Relaxed surfaces of BaRu2B2 (I4/mmm)

Miller indices refer to the conventional cell with roughly a = 4.0 Å, c = 11.2 Å. A slab's termination, or an adsorbate's site, needn't be the most stable one. Unless it was free, the lattice is the bulk crystal's, which may come from another functional.

A (001) slab with H added as an adsorbate (8 B, 4 Ba, 1 H and 8 Ru atoms), relaxed in RPBE with the first 11 atoms held:
21
Lattice="5.7719 0 0 0 5.7719 0 0 0 27.0234" pbc="T T F"
Ba 0 0 7.023
B 2.886 0 8.909
B 0 2.886 8.909
Ru 1.443 1.443 9.456
Ru 4.328 1.443 9.456
Ru 1.443 4.328 9.456
Ru 4.328 4.328 9.456
B 2.886 2.886 9.969
B 0 0 10.072
Ba 2.886 0 12.262
Ba 0 2.886 12.262
B 2.886 2.885 14.428
B 0 5.77 14.533
Ru 1.433 1.452 15.043
Ru 4.339 1.452 15.043
Ru 1.433 4.318 15.044
Ru 4.339 4.318 15.044
B 2.886 5.771 15.532
B 0 2.884 16.003
H 0 2.884 17.294
Ba 2.886 2.874 17.52

A (001) slab with H added as an adsorbate (8 B, 4 Ba, 1 H and 8 Ru atoms), relaxed in RPBE with the first 11 atoms held:
21
Lattice="5.7719 0 0 0 5.7719 0 0 0 27.0234" pbc="T T F"
Ba 0 0 7.023
B 2.886 0 8.909
B 0 2.886 8.909
Ru 1.443 1.443 9.456
Ru 4.328 1.443 9.456
Ru 1.443 4.328 9.456
Ru 4.328 4.328 9.456
B 2.886 2.886 9.969
B 0 0 10.072
Ba 2.886 0 12.262
Ba 0 2.886 12.262
B 0 0.011 14.517
B 2.886 2.892 14.466
Ru 1.445 4.334 15.049
Ru 4.327 4.334 15.049
Ru 1.444 1.446 15.13
Ru 4.328 1.446 15.13
B 0 2.969 15.642
B 2.886 5.771 15.625
H 0 1.636 16.286
Ba 2.886 3.049 17.54

A (001) slab (8 B, 4 Ba and 8 Ru atoms), relaxed in RPBE with the first 11 atoms held:
20
Lattice="5.7719 0 0 0 5.7719 0 0 0 27.0234" pbc="T T F"
Ba 0 0 7.023
B 2.886 0 8.909
B 0 2.886 8.909
Ru 1.443 1.443 9.456
Ru 4.328 1.443 9.456
Ru 1.443 4.328 9.456
Ru 4.328 4.328 9.456
B 2.886 2.886 9.969
B 0 0 10.072
Ba 2.886 0 12.262
Ba 0 2.886 12.262
B 2.886 2.886 14.452
B 0 0 14.564
Ru 1.443 1.443 15.069
Ru 4.329 1.443 15.069
Ru 1.443 4.328 15.069
Ru 4.329 4.328 15.069
B 2.886 0 15.615
B 0 2.886 15.614
Ba 2.886 2.885 17.5
